Relaxed structures from a DFT study of the reaction Ga(C2H5)3(g) → Ga(C2H5)2* + C2H5* (dissociative adsorption; Ga(C2H5)2 goes to the As atom and C2H5 to the Ga atom) at a threefold atom at the trench's edge and the dimer atom that it bears (bare Ga and bare As) on clean GaAs(001)-β2(2×4)

They can include metastable forms and reference structures, such as a clean host or a free molecule. Learned potentials proposed many of the starting structures, and made any amorphous part.

A slab (As56C6Ga45H39), relaxed in r2SCAN+rVV10 with the first 56 atoms held:
146
Lattice="15.9741 0 0 0 15.9741 0 0 0 27.5" pbc="T T F"
H 0.833 0 6
H 3.16 0 6
H 7.154 0 6
H 8.82 0 6
H 11.147 0 6
H 15.141 0 6
H 3.16 3.994 6
H 4.827 3.994 6
H 7.154 3.994 6
H 11.147 3.994 6
H 12.814 3.994 6
H 15.141 3.994 6
H 0.833 7.987 6
H 3.16 7.987 6
H 7.154 7.987 6
H 8.82 7.987 6
H 11.147 7.987 6
H 15.141 7.987 6
H 3.16 11.981 6
H 4.827 11.981 6
H 7.154 11.981 6
H 11.147 11.981 6
H 12.814 11.981 6
H 15.141 11.981 6
As 1.997 0 6.994
As 5.99 0 6.994
As 9.984 0 6.994
As 13.977 0 6.994
As 1.997 3.994 6.994
As 5.99 3.994 6.994
As 9.984 3.994 6.994
As 13.977 3.994 6.994
As 1.997 7.987 6.994
As 5.99 7.987 6.994
As 9.984 7.987 6.994
As 13.977 7.987 6.994
As 1.997 11.981 6.994
As 5.99 11.981 6.994
As 9.984 11.981 6.994
As 13.977 11.981 6.994
Ga 1.997 1.997 8.406
Ga 5.99 1.997 8.406
Ga 9.984 1.997 8.406
Ga 13.977 1.997 8.406
Ga 1.997 5.99 8.406
Ga 5.99 5.99 8.406
Ga 9.984 5.99 8.406
Ga 13.977 5.99 8.406
Ga 1.997 9.984 8.406
Ga 5.99 9.984 8.406
Ga 9.984 9.984 8.406
Ga 13.977 9.984 8.406
Ga 1.997 13.977 8.406
Ga 5.99 13.977 8.406
Ga 9.984 13.977 8.406
Ga 13.977 13.977 8.406
As 4.014 2.007 9.809
As 11.972 1.961 9.761
As 0.047 2.077 9.759
As 8.003 2.074 9.806
As 8.004 5.906 9.808
As 4.015 5.978 9.812
As 4.013 9.997 9.804
As 11.973 9.951 9.759
As 0.047 10.065 9.758
As 8.005 10.055 9.809
As 8.004 13.896 9.808
As 4.015 13.97 9.81
As 12.047 5.991 9.907
As 15.956 5.952 9.897
As 15.956 13.941 9.898
As 12.047 13.979 9.905
Ga 8.054 -0.001 11.081
Ga 8.057 7.978 11.085
Ga 4.079 0.003 11.161
Ga 12.332 0.074 11.235
Ga 15.788 0.107 11.164
Ga 4.074 7.991 11.15
Ga 12.338 8.064 11.23
Ga 15.786 8.093 11.159
Ga 12.204 3.885 11.272
Ga 4.1 3.989 11.29
Ga 8.05 3.989 11.35
Ga 12.206 11.876 11.268
Ga 15.92 11.911 11.349
Ga 4.096 11.982 11.282
Ga 8.048 11.975 11.346
Ga 15.92 3.921 11.351
As 10.149 0.001 12.428
As 1.948 8.004 12.445
As 10.161 7.994 12.427
As 1.953 0.017 12.455
As 6.086 0.003 12.474
As 6.078 7.986 12.468
As 14.079 0.735 12.82
As 14.036 3.274 12.816
As 2.089 3.987 12.765
As 6.061 3.98 12.85
As 10.084 3.96 12.764
As 14.081 8.722 12.817
As 14.037 11.26 12.813
As 2.09 11.983 12.76
As 6.055 11.978 12.836
As 10.088 11.968 12.764
Ga 9.465 1.833 13.841
Ga 2.686 1.853 13.833
Ga 2.646 6.143 13.805
Ga 9.549 6.112 13.804
Ga 2.673 9.844 13.819
Ga 9.471 9.84 13.814
Ga 2.672 14.132 13.806
Ga 9.472 14.111 13.795
Ga 6.084 1.785 14.13
Ga 5.998 6.178 14.087
Ga 6.061 9.785 14.1
Ga 6.071 14.171 14.098
As 7.977 6.774 15.486
As 4.135 1.25 15.629
As 8.027 1.205 15.639
H 11.03 6.017 15.616
As 4.086 6.731 15.611
As 4.119 9.241 15.612
As 8.014 9.265 15.613
As 4.126 14.713 15.605
As 8.025 14.674 15.602
H 12.089 4.622 15.8
H 9.767 3.761 16.01
C 11.334 5.218 16.324
H 6.77 3.792 16.585
C 10.152 4.395 16.819
H 11.83 5.753 17.136
H 10.505 3.691 17.584
C 6.874 4.252 17.578
Ga 8.559 5.319 17.625
H 6.015 4.921 17.694
H 10.146 8.034 17.942
H 7.701 2.491 18.576
H 5.944 2.552 18.61
C 6.848 3.169 18.661
C 10.06 7.544 18.917
C 8.785 6.709 19.019
H 10.953 6.927 19.044
H 7.902 7.356 18.985
H 6.882 3.61 19.66
H 10.104 8.332 19.675
H 8.742 6.207 19.992

A slab (As56C6Ga45H39), relaxed in r2SCAN+rVV10 with the first 56 atoms held:
146
Lattice="15.9741 0 0 0 15.9741 0 0 0 27.5" pbc="T T F"
H 0.833 0 6
H 3.16 0 6
H 7.154 0 6
H 8.82 0 6
H 11.147 0 6
H 15.141 0 6
H 3.16 3.994 6
H 4.827 3.994 6
H 7.154 3.994 6
H 11.147 3.994 6
H 12.814 3.994 6
H 15.141 3.994 6
H 0.833 7.987 6
H 3.16 7.987 6
H 7.154 7.987 6
H 8.82 7.987 6
H 11.147 7.987 6
H 15.141 7.987 6
H 3.16 11.981 6
H 4.827 11.981 6
H 7.154 11.981 6
H 11.147 11.981 6
H 12.814 11.981 6
H 15.141 11.981 6
As 1.997 0 6.994
As 5.99 0 6.994
As 9.984 0 6.994
As 13.977 0 6.994
As 1.997 3.994 6.994
As 5.99 3.994 6.994
As 9.984 3.994 6.994
As 13.977 3.994 6.994
As 1.997 7.987 6.994
As 5.99 7.987 6.994
As 9.984 7.987 6.994
As 13.977 7.987 6.994
As 1.997 11.981 6.994
As 5.99 11.981 6.994
As 9.984 11.981 6.994
As 13.977 11.981 6.994
Ga 1.997 1.997 8.406
Ga 5.99 1.997 8.406
Ga 9.984 1.997 8.406
Ga 13.977 1.997 8.406
Ga 1.997 5.99 8.406
Ga 5.99 5.99 8.406
Ga 9.984 5.99 8.406
Ga 13.977 5.99 8.406
Ga 1.997 9.984 8.406
Ga 5.99 9.984 8.406
Ga 9.984 9.984 8.406
Ga 13.977 9.984 8.406
Ga 1.997 13.977 8.406
Ga 5.99 13.977 8.406
Ga 9.984 13.977 8.406
Ga 13.977 13.977 8.406
As 4.013 2.008 9.81
As 11.973 1.967 9.759
As 0.047 2.077 9.76
As 8.003 2.086 9.808
As 8.002 5.904 9.804
As 4.014 5.978 9.812
As 4.013 9.996 9.807
As 8.006 10.042 9.812
As 11.975 9.953 9.755
As 0.047 10.063 9.759
As 8.004 13.895 9.805
As 4.015 13.97 9.81
As 12.047 5.991 9.912
As 15.956 5.952 9.898
As 15.956 13.941 9.898
As 12.05 13.98 9.901
Ga 8.058 0.004 11.066
Ga 8.086 7.96 11.093
Ga 4.078 0.002 11.16
Ga 12.334 0.075 11.224
Ga 15.781 0.107 11.163
Ga 4.074 7.989 11.153
Ga 12.296 8.074 11.242
Ga 15.771 8.091 11.159
Ga 12.149 3.878 11.297
Ga 4.096 3.991 11.289
Ga 12.21 11.878 11.26
Ga 15.914 11.909 11.347
Ga 4.099 11.983 11.282
Ga 8.056 11.97 11.336
Ga 15.902 3.922 11.35
Ga 8.072 4.004 11.36
As 1.943 8.003 12.447
As 10.146 7.952 12.443
As 10.152 15.969 12.412
As 1.949 0.014 12.452
As 6.091 0.002 12.465
As 6.089 7.994 12.457
As 14.074 0.736 12.819
As 14.022 3.274 12.812
As 2.081 3.987 12.763
As 6.065 3.978 12.839
As 10.064 4.007 12.777
As 14.069 8.721 12.814
As 14.034 11.259 12.812
As 2.088 11.982 12.757
As 6.065 11.986 12.833
As 10.096 11.98 12.756
Ga 2.683 1.851 13.823
Ga 9.499 1.859 13.783
Ga 2.64 6.141 13.801
Ga 2.671 9.846 13.814
Ga 9.504 9.841 13.774
Ga 2.673 14.129 13.799
Ga 9.476 14.118 13.788
Ga 6.088 1.785 14.114
Ga 10.128 6.149 14.098
Ga 5.987 6.176 14.054
Ga 6.06 9.794 14.084
Ga 6.082 14.179 14.097
H 12.553 5.77 14.695
C 11.687 6.033 15.312
As 8.043 6.812 15.323
As 4.136 1.24 15.612
As 8.057 1.238 15.591
As 4.1 6.739 15.595
As 4.126 9.247 15.603
As 8.031 9.295 15.581
As 4.129 14.708 15.596
As 8.039 14.705 15.598
H 11.879 7.026 15.727
H 11.312 4 16.004
H 6.303 4.056 16.349
C 11.487 5 16.411
H 10.621 5.24 17.045
H 12.349 4.934 17.082
H 10.394 8.404 17.328
C 6.28 3.971 17.441
Ga 8.294 6.113 17.644
H 5.984 2.945 17.674
H 8.398 3.609 17.699
H 5.488 4.633 17.796
C 7.636 4.312 18.055
C 10.45 8.016 18.348
H 11.225 7.248 18.363
C 9.101 7.468 18.815
H 8.367 8.28 18.869
H 10.787 8.835 18.987
H 7.61 4.211 19.144
H 9.178 7.047 19.821

A slab (As56C6Ga45H39), relaxed in r2SCAN+rVV10 with the first 56 atoms held:
146
Lattice="15.9741 0 0 0 15.9741 0 0 0 27.5" pbc="T T F"
H 0.833 0 6
H 3.16 0 6
H 7.154 0 6
H 8.82 0 6
H 11.147 0 6
H 15.141 0 6
H 3.16 3.994 6
H 4.827 3.994 6
H 7.154 3.994 6
H 11.147 3.994 6
H 12.814 3.994 6
H 15.141 3.994 6
H 0.833 7.987 6
H 3.16 7.987 6
H 7.154 7.987 6
H 8.82 7.987 6
H 11.147 7.987 6
H 15.141 7.987 6
H 3.16 11.981 6
H 4.827 11.981 6
H 7.154 11.981 6
H 11.147 11.981 6
H 12.814 11.981 6
H 15.141 11.981 6
As 1.997 0 6.994
As 5.99 0 6.994
As 9.984 0 6.994
As 13.977 0 6.994
As 1.997 3.994 6.994
As 5.99 3.994 6.994
As 9.984 3.994 6.994
As 13.977 3.994 6.994
As 1.997 7.987 6.994
As 5.99 7.987 6.994
As 9.984 7.987 6.994
As 13.977 7.987 6.994
As 1.997 11.981 6.994
As 5.99 11.981 6.994
As 9.984 11.981 6.994
As 13.977 11.981 6.994
Ga 1.997 1.997 8.406
Ga 5.99 1.997 8.406
Ga 9.984 1.997 8.406
Ga 13.977 1.997 8.406
Ga 1.997 5.99 8.406
Ga 5.99 5.99 8.406
Ga 9.984 5.99 8.406
Ga 13.977 5.99 8.406
Ga 1.997 9.984 8.406
Ga 5.99 9.984 8.406
Ga 9.984 9.984 8.406
Ga 13.977 9.984 8.406
Ga 1.997 13.977 8.406
Ga 5.99 13.977 8.406
Ga 9.984 13.977 8.406
Ga 13.977 13.977 8.406
As 4.014 2.006 9.81
As 11.972 1.966 9.761
As 0.047 2.076 9.76
As 8.004 2.082 9.806
As 8.002 5.903 9.802
As 4.016 5.978 9.813
As 4.015 9.987 9.811
As 11.974 9.956 9.757
As 0.047 10.064 9.759
As 8.002 10.058 9.801
As 8.004 13.899 9.806
As 4.014 13.964 9.809
As 12.046 5.993 9.913
As 15.956 5.953 9.897
As 15.956 13.94 9.899
As 12.048 13.983 9.903
Ga 8.056 0.004 11.073
Ga 8.058 7.976 11.066
Ga 12.33 0.077 11.232
Ga 15.782 0.106 11.165
Ga 4.082 7.982 11.166
Ga 12.306 8.076 11.24
Ga 15.785 8.092 11.161
Ga 4.075 15.971 11.155
Ga 12.169 3.882 11.287
Ga 15.919 3.922 11.348
Ga 4.103 3.99 11.29
Ga 12.207 11.882 11.264
Ga 4.1 11.975 11.284
Ga 8.053 11.976 11.34
Ga 8.066 3.996 11.354
Ga 15.921 11.909 11.35
As 10.148 0.005 12.425
As 10.12 7.995 12.398
As 1.949 0.008 12.45
As 1.949 7.996 12.455
As 6.099 7.983 12.472
As 6.085 15.967 12.465
As 14.074 0.741 12.822
As 14.033 3.277 12.806
As 2.089 3.985 12.763
As 6.072 3.973 12.842
As 10.068 3.986 12.776
As 14.077 8.728 12.812
As 14.036 11.264 12.813
As 2.093 11.972 12.763
As 6.063 11.973 12.835
As 10.093 11.98 12.757
Ga 2.681 1.846 13.822
Ga 9.479 1.848 13.824
Ga 2.674 6.135 13.8
Ga 2.687 9.835 13.823
Ga 9.475 9.848 13.787
Ga 2.671 14.123 13.801
Ga 9.471 14.117 13.79
H 12.101 6.156 13.897
Ga 9.839 6.161 13.962
Ga 6.077 1.777 14.111
Ga 6.068 6.165 14.077
Ga 6.083 9.781 14.104
Ga 6.073 14.166 14.094
C 11.868 6.439 14.933
H 11.957 7.527 14.956
H 13.936 6.257 15.51
As 8.019 6.784 15.548
As 4.129 1.242 15.614
As 8.02 1.218 15.613
H 13.07 4.723 15.559
As 4.137 6.717 15.591
As 4.142 9.227 15.61
As 8.043 9.28 15.609
As 4.124 14.708 15.598
As 8.024 14.686 15.597
H 11.531 3.1 15.702
C 12.983 5.786 15.771
H 9.177 3.862 16.245
H 11.137 9.194 16.5
Ga 10.394 6.053 16.555
C 11.154 3.133 16.731
C 10.019 4.141 16.888
H 12.86 5.91 16.853
H 10.819 2.123 16.988
H 12.621 8.392 17.011
C 11.622 8.688 17.34
H 12.007 3.366 17.371
C 10.801 7.502 17.833
H 9.622 4.104 17.909
H 11.749 9.436 18.128
H 9.831 7.841 18.209
H 11.301 7.02 18.68
